Relaxed structures: Fm-3m NbC(100) on I4/mcm CuAl2(110)

12 cells of NbC(100) on 6 of CuAl2(110), with [011] along [1-1-1]; the film is strained by +3.7% and −2.2% in the plane and +0.0% along its normal. The learned potential PET-MAD placed the film on the substrate, for up to three pairs of terminations. DFT then relaxed up to 6 Å on each side of the interface, with the rest of the substrate held and the rest of the film rigid, and the same atoms of each slab alone.

The interface (72 Al, 72 C, 36 Cu and 72 Nb atoms), relaxed in r2SCAN+rVV10:
252
Lattice="-4.7912 8.4711 0 -9.5824 -8.4711 0 0 0 38.4" pbc="T T F"
Al -9.586 -6.35 7.087
Al -11.981 -2.114 7.087
Al -7.19 -2.114 7.087
Al -2.399 -2.114 7.087
Al -9.586 2.121 7.087
Al -4.795 2.121 7.087
Cu -10.781 -4.234 7.525
Cu -8.384 -4.235 7.522
Cu -5.99 -4.234 7.525
Cu -13.176 0.002 7.525
Cu -10.78 0 7.522
Cu -8.385 0.002 7.525
Cu -5.988 0 7.522
Cu -3.594 0.002 7.525
Cu -1.197 0 7.522
Cu -8.384 4.236 7.522
Cu -5.99 4.237 7.525
Cu -3.593 4.236 7.522
Al -7.187 -6.352 8.235
Al -9.583 -2.116 8.235
Al -4.792 -2.116 8.235
Al -7.187 2.119 8.235
Al -2.396 2.119 8.235
Al -4.792 6.355 8.235
Al -9.584 -7.717 9.627
Al -9.584 -4.982 9.626
Al -11.979 -3.481 9.627
Al -7.188 -3.481 9.627
Al -11.98 -0.746 9.626
Al -7.188 -0.746 9.626
Al -2.397 -0.746 9.626
Al -9.584 0.754 9.627
Al -4.792 0.754 9.627
Al -9.584 3.489 9.626
Al -4.793 3.489 9.626
Al -7.188 4.99 9.627
Al -7.186 -6.353 10.961
Al -9.582 -2.117 10.961
Al -4.791 -2.117 10.961
Al -7.186 2.118 10.961
Al -2.395 2.118 10.961
Al -4.791 6.354 10.961
Cu -10.78 -4.236 11.713
Cu -8.385 -4.236 11.713
Cu -5.989 -4.236 11.713
Cu -13.176 0 11.713
Cu -10.78 0 11.713
Cu -8.385 0 11.713
Cu -5.989 0 11.713
Cu -3.593 0 11.713
Cu -1.198 0 11.713
Cu -8.385 4.236 11.713
Cu -5.989 4.236 11.713
Cu -3.593 4.235 11.713
Al -9.582 -6.353 12.483
Al -11.978 -2.118 12.483
Al -7.187 -2.118 12.483
Al -2.396 -2.118 12.483
Al -9.582 2.118 12.483
Al -4.791 2.118 12.483
Al -7.194 -4.957 13.838
Al -9.586 -3.498 13.818
Al -4.82 -3.452 13.829
Al -9.574 -0.816 13.776
Al -11.999 0.82 13.776
Al -7.185 0.76 13.803
Al -2.393 3.402 13.782
Al -7.199 3.493 13.819
Al -4.796 5.035 13.804
Al -4.803 7.723 13.828
Al -4.77 -0.741 13.863
Al -2.404 0.698 13.886
Al -9.606 -6.374 15.129
Al -11.971 -2.14 15.135
Al -7.205 -2.106 15.139
Al -9.667 2.113 15.108
Al -4.741 2.129 15.135
Al -2.411 -2.113 15.169
Cu -10.784 -0.022 15.792
Cu -3.602 4.222 15.839
Cu -10.776 -4.324 15.879
Cu -8.407 -0.054 15.93
Cu -13.166 0.059 15.894
Cu -5.964 0.064 15.935
Cu -8.444 4.213 15.939
Cu -8.403 -4.206 16.007
Cu -6.045 -4.211 16.009
Cu -1.193 -0.034 16.042
Cu -6 4.285 15.986
Cu -3.579 0.003 16.23
Al -7.243 2.117 16.365
Al -4.83 -2.112 16.633
Al -7.272 -6.347 16.729
Al -9.63 -2.18 16.742
Al -4.703 6.404 16.696
Al -2.345 2.123 16.779
Al -11.885 -3.365 17.817
Al -11.98 -0.87 17.865
Al -9.811 2.948 17.931
Al -7.098 -0.372 18.016
Al -4.883 1.3 18.021
Al -9.316 -7.715 18.103
Al -9.754 -5.013 18.116
Al -7.189 -3.287 18.119
Al -2.243 -1.068 18.111
Al -9.674 0.3 18.067
Al -4.641 4.04 18.14
Al -7.431 4.376 18.119
C -6.157 0.644 19.666
C -9.001 -0.655 20.047
C -10.163 -4.915 20.143
C -7.373 -3.526 20.145
C -11.805 -2.105 20.073
C -1.835 -0.674 20.11
C -13.415 0.709 20.112
C -10.587 2.145 20.141
C -7.757 3.583 20.079
C -5 4.901 20.124
C -4.586 -2.114 20.195
C -3.414 2.112 20.158
Nb -7.888 -5.7 20.295
Nb -9.671 -2.73 20.291
Nb -6.637 -1.511 20.349
Nb -8.458 1.485 20.274
Nb -1.322 1.484 20.315
Nb -5.605 2.801 20.323
Nb -4.362 7.003 20.288
Nb -5.162 -4.208 20.367
Nb -11.21 0.023 20.366
Nb -3.982 -0.005 20.381
Nb -2.789 4.206 20.358
Nb -7.307 5.743 20.394
C -7.997 -5.639 22.412
Nb -10.219 -4.907 22.424
Nb -7.382 -3.518 22.442
C -9.585 -2.8 22.404
Nb -11.806 -2.102 22.441
Nb -9.007 -0.668 22.416
Nb -13.352 0.695 22.423
C -8.384 1.429 22.42
C -1.202 1.431 22.427
Nb -7.771 3.543 22.439
Nb -4.953 4.919 22.449
C -4.416 7.064 22.408
C -5.185 -4.232 22.47
Nb -4.623 -2.097 22.507
C -6.815 -1.396 22.46
Nb -1.798 -0.691 22.455
C -11.177 0.006 22.48
C -3.998 0.016 22.466
Nb -6.2 0.707 22.486
Nb -10.561 2.122 22.451
Nb -3.456 2.139 22.467
C -5.614 2.832 22.461
C -2.803 4.245 22.476
C -7.182 5.658 22.499
Nb -9.586 -2.81 24.637
Nb -4.408 7.075 24.649
Nb -8 -5.636 24.656
C -10.181 -4.931 24.672
Nb -5.2 -4.226 24.667
C -7.401 -3.522 24.682
C -11.789 -2.105 24.679
C -4.603 -2.108 24.71
Nb -6.802 -1.408 24.657
C -8.994 -0.695 24.667
C -1.802 -0.691 24.683
Nb -11.192 0.011 24.653
Nb -3.992 0.009 24.662
C -13.39 0.72 24.671
C -6.2 0.718 24.668
Nb -8.401 1.425 24.651
Nb -1.204 1.428 24.657
C -10.592 2.129 24.685
C -3.4 2.129 24.694
Nb -5.595 2.839 24.664
C -7.796 3.541 24.682
Nb -2.795 4.247 24.659
C -4.998 4.955 24.684
Nb -7.199 5.661 24.668
C -7.995 -5.635 26.901
Nb -10.191 -4.929 26.901
C -5.2 -4.223 26.901
Nb -7.396 -3.518 26.901
C -9.592 -2.812 26.901
Nb -11.788 -2.106 26.901
Nb -4.601 -2.106 26.901
C -6.797 -1.4 26.901
Nb -8.993 -0.694 26.901
Nb -1.806 -0.694 26.901
C -11.189 0.012 26.901
C -4.002 0.012 26.901
Nb -13.385 0.718 26.901
Nb -6.198 0.718 26.901
C -8.394 1.424 26.901
C -1.207 1.424 26.901
Nb -10.59 2.13 26.901
Nb -3.403 2.13 26.901
C -5.599 2.836 26.901
Nb -7.795 3.542 26.901
C -2.804 4.248 26.901
Nb -5 4.953 26.901
C -7.196 5.659 26.901
C -4.401 7.071 26.901
Nb -7.995 -5.634 29.094
Nb -5.2 -4.222 29.094
Nb -9.592 -2.811 29.094
Nb -6.797 -1.399 29.094
Nb -11.189 0.013 29.094
Nb -4.002 0.013 29.094
Nb -8.394 1.425 29.094
Nb -1.207 1.425 29.094
Nb -5.599 2.837 29.094
Nb -2.804 4.249 29.094
Nb -7.196 5.66 29.094
Nb -4.401 7.072 29.094
C -10.191 -4.93 29.155
C -7.396 -3.518 29.155
C -11.788 -2.106 29.155
C -4.601 -2.106 29.155
C -8.993 -0.694 29.155
C -1.806 -0.694 29.155
C -13.385 0.718 29.155
C -6.198 0.718 29.155
C -10.59 2.13 29.155
C -3.403 2.13 29.155
C -7.795 3.542 29.155
C -5 4.953 29.155
Nb -10.189 -4.926 31.212
Nb -7.394 -3.514 31.212
Nb -11.786 -2.102 31.212
Nb -4.599 -2.102 31.212
Nb -8.991 -0.69 31.212
Nb -1.804 -0.69 31.212
Nb -13.383 0.722 31.212
Nb -6.196 0.722 31.212
Nb -10.588 2.133 31.212
Nb -3.401 2.134 31.212
Nb -7.793 3.545 31.212
Nb -4.998 4.957 31.212
C -7.991 -5.635 31.425
C -5.196 -4.223 31.425
C -9.588 -2.811 31.425
C -6.793 -1.399 31.425
C -11.185 0.013 31.425
C -3.999 0.013 31.425
C -8.391 1.425 31.425
C -1.204 1.425 31.425
C -5.596 2.837 31.425
C -2.801 4.248 31.425
C -7.193 5.66 31.425
C -4.398 7.072 31.425

The strained slab of Fm-3m NbC(100) alone (72 C and 72 Nb atoms), relaxed in r2SCAN+rVV10:
144
Lattice="-4.7912 8.4711 0 -9.5824 -8.4711 0 0 0 25.6" pbc="T T F"
C -10.226 -4.908 7.195
C -7.432 -3.496 7.195
C -11.824 -2.085 7.195
C -4.636 -2.085 7.195
C -9.028 -0.673 7.195
C -1.842 -0.673 7.195
C -13.42 0.739 7.195
C -6.233 0.739 7.195
C -10.626 2.151 7.195
C -3.439 2.151 7.195
C -7.831 3.563 7.195
C -5.036 4.975 7.195
Nb -8.031 -5.614 7.374
Nb -5.236 -4.202 7.373
Nb -9.628 -2.791 7.374
Nb -6.834 -1.378 7.374
Nb -11.225 0.033 7.374
Nb -4.039 0.033 7.374
Nb -8.43 1.445 7.373
Nb -1.243 1.445 7.373
Nb -5.635 2.857 7.374
Nb -2.841 4.269 7.374
Nb -7.232 5.68 7.373
Nb -4.437 7.092 7.374
C -8.03 -5.614 9.438
C -5.236 -4.202 9.438
C -9.627 -2.791 9.438
C -6.833 -1.379 9.438
C -11.225 0.033 9.438
C -4.038 0.033 9.438
C -8.43 1.445 9.438
C -1.243 1.445 9.438
C -5.635 2.857 9.438
C -2.841 4.269 9.438
C -7.232 5.68 9.438
C -4.437 7.092 9.438
Nb -10.229 -4.908 9.505
Nb -7.43 -3.497 9.506
Nb -11.823 -2.085 9.506
Nb -4.636 -2.085 9.506
Nb -9.028 -0.673 9.505
Nb -1.842 -0.672 9.505
Nb -13.421 0.739 9.506
Nb -6.235 0.739 9.505
Nb -10.625 2.151 9.506
Nb -3.436 2.15 9.505
Nb -7.833 3.563 9.505
Nb -5.037 4.975 9.505
Nb -8.029 -5.615 11.669
C -10.228 -4.907 11.717
Nb -5.237 -4.201 11.669
C -7.431 -3.497 11.717
Nb -9.628 -2.79 11.669
C -11.823 -2.085 11.717
C -4.637 -2.084 11.717
Nb -6.835 -1.378 11.669
C -9.028 -0.673 11.717
C -1.843 -0.672 11.717
Nb -11.226 0.034 11.669
Nb -4.038 0.033 11.669
C -13.419 0.739 11.717
C -6.234 0.74 11.717
Nb -8.428 1.444 11.669
Nb -1.244 1.446 11.669
C -10.627 2.152 11.717
C -3.438 2.15 11.717
Nb -5.636 2.858 11.669
C -7.83 3.562 11.717
Nb -2.839 4.268 11.669
C -5.037 4.975 11.717
Nb -7.23 5.68 11.669
Nb -4.437 7.092 11.669
C -8.031 -5.614 13.922
Nb -10.227 -4.908 13.922
C -5.236 -4.202 13.922
Nb -7.432 -3.496 13.922
C -9.628 -2.79 13.922
Nb -11.824 -2.084 13.922
Nb -4.637 -2.084 13.922
C -6.833 -1.379 13.922
Nb -9.029 -0.673 13.922
Nb -1.842 -0.673 13.922
C -11.225 0.033 13.922
C -4.038 0.033 13.922
Nb -13.421 0.739 13.922
Nb -6.234 0.739 13.922
C -8.43 1.445 13.922
C -1.243 1.445 13.922
Nb -10.626 2.151 13.922
Nb -3.439 2.151 13.922
C -5.635 2.857 13.922
Nb -7.831 3.563 13.922
C -2.84 4.269 13.922
Nb -5.036 4.975 13.922
C -7.232 5.681 13.922
C -4.437 7.092 13.922
Nb -8.031 -5.613 16.115
Nb -5.236 -4.201 16.115
Nb -9.628 -2.789 16.115
Nb -6.833 -1.377 16.115
Nb -11.225 0.034 16.115
Nb -4.038 0.034 16.115
Nb -8.43 1.446 16.115
Nb -1.243 1.446 16.115
Nb -5.635 2.858 16.115
Nb -2.84 4.27 16.115
Nb -7.232 5.682 16.115
Nb -4.437 7.094 16.115
C -10.227 -4.908 16.176
C -7.432 -3.496 16.176
C -11.824 -2.085 16.176
C -4.637 -2.085 16.176
C -9.029 -0.673 16.176
C -1.842 -0.673 16.176
C -13.421 0.739 16.176
C -6.234 0.739 16.176
C -10.626 2.151 16.176
C -3.439 2.151 16.176
C -7.831 3.563 16.176
C -5.036 4.975 16.176
Nb -10.225 -4.904 18.234
Nb -7.43 -3.493 18.234
Nb -11.822 -2.081 18.234
Nb -4.635 -2.081 18.234
Nb -9.027 -0.669 18.234
Nb -1.84 -0.669 18.234
Nb -13.419 0.743 18.234
Nb -6.232 0.743 18.234
Nb -10.624 2.155 18.234
Nb -3.437 2.155 18.234
Nb -7.829 3.567 18.234
Nb -5.035 4.978 18.234
C -8.027 -5.613 18.446
C -5.232 -4.201 18.446
C -9.624 -2.79 18.446
C -6.83 -1.378 18.446
C -11.221 0.034 18.446
C -4.035 0.034 18.446
C -8.427 1.446 18.446
C -1.24 1.446 18.446
C -5.632 2.858 18.446
C -2.837 4.27 18.446
C -7.229 5.682 18.446
C -4.434 7.093 18.446

The interface (72 Al, 72 C, 36 Cu and 72 Nb atoms), relaxed in r2SCAN+rVV10:
252
Lattice="-4.7912 8.4711 0 -9.5824 -8.4711 0 0 0 38.4" pbc="T T F"
Al -9.591 -7.723 7.006
Al -9.588 -4.974 7.004
Al -11.986 -3.487 7.006
Al -7.195 -3.487 7.006
Al -11.983 -0.738 7.004
Al -7.192 -0.738 7.004
Al -2.401 -0.738 7.004
Al -9.591 0.748 7.006
Al -4.8 0.748 7.006
Al -9.588 3.497 7.004
Al -4.796 3.497 7.004
Al -7.195 4.984 7.006
Al -7.191 -6.35 8.255
Al -9.587 -2.114 8.255
Al -4.796 -2.114 8.255
Al -7.191 2.121 8.255
Al -2.4 2.121 8.255
Al -4.796 6.357 8.255
Cu -10.784 -4.23 9.14
Cu -8.389 -4.231 9.143
Cu -5.992 -4.23 9.14
Cu -13.179 0.005 9.14
Cu -10.784 0.005 9.143
Cu -8.388 0.005 9.14
Cu -5.993 0.005 9.143
Cu -3.597 0.005 9.14
Cu -1.202 0.005 9.143
Cu -8.389 4.24 9.143
Cu -5.992 4.241 9.14
Cu -3.597 4.24 9.143
Al -9.588 -6.348 9.843
Al -11.984 -2.112 9.843
Al -7.192 -2.112 9.843
Al -2.401 -2.112 9.843
Al -9.588 2.123 9.843
Al -4.797 2.123 9.843
Al -7.189 -5.002 11.236
Al -9.586 -3.455 11.239
Al -4.794 -3.455 11.239
Al -9.585 -0.767 11.236
Al -4.793 -0.767 11.236
Al -11.981 0.781 11.239
Al -7.19 0.781 11.239
Al -2.399 0.781 11.239
Al -7.189 3.469 11.236
Al -2.398 3.469 11.236
Al -4.794 5.017 11.239
Al -4.793 7.704 11.236
Al -9.582 -6.353 12.563
Al -11.978 -2.118 12.563
Al -7.187 -2.118 12.563
Al -2.396 -2.118 12.563
Al -9.582 2.118 12.563
Al -4.791 2.118 12.563
Cu -8.391 -4.261 13.316
Cu -10.784 -4.233 13.319
Cu -10.78 0.029 13.314
Cu -8.381 0 13.319
Cu -3.574 -0.001 13.331
Cu -1.176 -0.02 13.343
Cu -6.01 4.241 13.329
Cu -8.404 4.257 13.329
Cu -6.002 -4.223 13.355
Cu -13.166 -0.007 13.368
Cu -5.979 -0.009 13.36
Cu -3.604 4.253 13.36
Al -9.584 -2.114 13.968
Al -7.187 -6.35 14.138
Al -7.207 2.116 14.069
Al -2.376 2.122 14.058
Al -4.809 -2.12 14.164
Al -4.772 6.36 14.186
Al -9.581 -5.062 15.407
Al -4.758 0.682 15.414
Al -9.574 0.828 15.399
Al -4.826 3.558 15.403
Al -9.516 -7.766 15.535
Al -12.005 -3.47 15.463
Al -7.184 -3.478 15.455
Al -2.306 -0.774 15.462
Al -11.969 -0.747 15.468
Al -7.163 -0.749 15.466
Al -9.642 3.518 15.486
Al -7.271 5.014 15.452
Al -9.568 -2.105 16.563
Al -2.269 2.074 16.735
Al -7.272 2.158 16.749
Al -7.173 -6.332 16.84
Al -4.941 -2.141 16.915
Al -4.646 6.392 16.961
Cu -10.831 -4.296 17.433
Cu -8.422 -4.141 17.429
Cu -10.719 -0.054 17.426
Cu -3.535 -0.025 17.475
Cu -8.33 0.079 17.455
Cu -6.031 4.281 17.486
Al -4.766 2.137 17.562
Cu -8.486 4.189 17.567
Cu -1.106 0.039 17.651
Al -2.45 -2.135 18.054
Cu -5.906 -0.022 18.074
Cu -3.661 4.302 18.136
Al -9.539 -6.179 18.18
Cu -6.103 -4.22 18.185
Al -11.612 -2.197 18.187
Al -7.491 -2.01 18.173
Cu -13.035 0.02 18.164
Al -9.597 1.985 18.192
C -8.11 -1.408 20.145
C -9.326 -5.636 20.193
C -6.495 -4.187 20.225
C -10.94 -2.721 20.151
C -3.709 -2.747 20.173
C -12.555 0.06 20.217
C -5.351 0.053 20.173
C -9.723 1.511 20.204
C -6.909 2.853 20.245
C -4.12 4.294 20.2
C -5.745 7.098 20.202
Nb -7.141 -6.3 20.317
Nb -11.559 -4.896 20.341
Nb -8.72 -3.51 20.31
Nb -10.339 -0.624 20.297
Nb -7.481 0.767 20.337
C -2.555 1.493 20.252
Nb -9.981 -7.743 20.396
Nb -5.773 -2.079 20.369
Nb -3.108 -0.599 20.364
Nb -4.73 2.177 20.363
Nb -9.052 3.614 20.378
Nb -6.333 4.947 20.374
Nb -3.697 6.434 20.387
C -7.129 -6.297 22.432
C -8.71 -3.483 22.442
Nb -10.869 -2.762 22.444
Nb -8.18 -1.362 22.437
C -10.335 -0.642 22.437
C -9.921 -7.714 22.507
Nb -9.349 -5.588 22.471
C -11.536 -4.872 22.459
Nb -6.547 -4.176 22.472
Nb -3.677 -2.766 22.51
C -13.126 -2.057 22.484
C -5.921 -2.066 22.47
C -3.148 -0.637 22.494
Nb -12.487 0.049 22.481
Nb -5.311 0.05 22.502
C -7.507 0.745 22.453
Nb -9.704 1.465 22.462
Nb -2.544 1.473 22.524
C -4.732 2.174 22.478
Nb -6.923 2.872 22.522
C -9.123 3.591 22.493
Nb -4.138 4.293 22.508
C -6.312 4.982 22.497
Nb -5.791 7.116 22.522
Nb -9.918 -7.706 24.703
Nb -7.127 -6.296 24.681
C -9.323 -5.588 24.716
Nb -11.514 -4.879 24.692
C -6.526 -4.181 24.713
Nb -8.723 -3.472 24.668
C -10.923 -2.765 24.706
C -3.737 -2.769 24.73
Nb -13.109 -2.059 24.692
Nb -5.936 -2.065 24.686
C -8.123 -1.358 24.703
Nb -10.322 -0.649 24.671
Nb -3.141 -0.647 24.705
C -12.516 0.058 24.716
C -5.332 0.053 24.721
Nb -7.529 0.753 24.687
C -9.723 1.466 24.715
C -2.534 1.473 24.74
Nb -4.736 2.175 24.701
C -6.928 2.873 24.738
Nb -9.121 3.581 24.697
C -4.13 4.294 24.726
Nb -6.323 4.993 24.703
C -5.725 7.116 24.734
C -9.921 -7.709 26.935
C -7.127 -6.297 26.935
Nb -9.323 -5.591 26.935
C -11.518 -4.885 26.935
Nb -6.528 -4.179 26.935
C -8.724 -3.473 26.935
Nb -10.92 -2.767 26.935
Nb -3.733 -2.767 26.935
C -13.116 -2.062 26.935
C -5.929 -2.062 26.935
Nb -8.125 -1.356 26.935
C -10.321 -0.65 26.935
C -3.134 -0.65 26.935
Nb -12.517 0.056 26.935
Nb -5.33 0.056 26.935
C -7.526 0.762 26.935
Nb -9.722 1.468 26.935
Nb -2.535 1.468 26.935
C -4.731 2.174 26.935
Nb -6.927 2.88 26.935
C -9.123 3.586 26.935
Nb -4.132 4.292 26.935
C -6.328 4.998 26.935
Nb -5.729 7.115 26.935
Nb -9.922 -7.708 29.128
Nb -7.127 -6.296 29.128
Nb -11.519 -4.884 29.128
Nb -8.724 -3.472 29.128
Nb -13.116 -2.06 29.128
Nb -5.929 -2.06 29.128
Nb -10.321 -0.649 29.128
Nb -3.134 -0.649 29.128
Nb -7.526 0.763 29.128
Nb -4.731 2.175 29.128
Nb -9.123 3.587 29.128
Nb -6.328 4.999 29.128
C -9.322 -5.591 29.189
C -6.528 -4.179 29.189
C -10.92 -2.768 29.189
C -3.733 -2.768 29.189
C -8.125 -1.356 29.189
C -12.517 0.056 29.189
C -5.33 0.056 29.189
C -9.722 1.468 29.189
C -2.535 1.468 29.189
C -6.927 2.88 29.189
C -4.132 4.292 29.189
C -5.729 7.115 29.189
Nb -9.321 -5.587 31.247
Nb -6.526 -4.176 31.247
Nb -10.918 -2.764 31.247
Nb -3.731 -2.764 31.247
Nb -8.123 -1.352 31.247
Nb -12.515 0.06 31.247
Nb -5.328 0.06 31.247
Nb -9.72 1.472 31.247
Nb -2.533 1.472 31.247
Nb -6.925 2.884 31.247
Nb -4.13 4.295 31.247
Nb -5.727 7.119 31.247
C -9.918 -7.708 31.459
C -7.123 -6.296 31.459
C -11.515 -4.884 31.459
C -8.72 -3.473 31.459
C -13.112 -2.061 31.459
C -5.925 -2.061 31.459
C -10.317 -0.649 31.459
C -3.131 -0.649 31.459
C -7.523 0.763 31.459
C -4.728 2.175 31.459
C -9.12 3.587 31.459
C -6.325 4.999 31.459
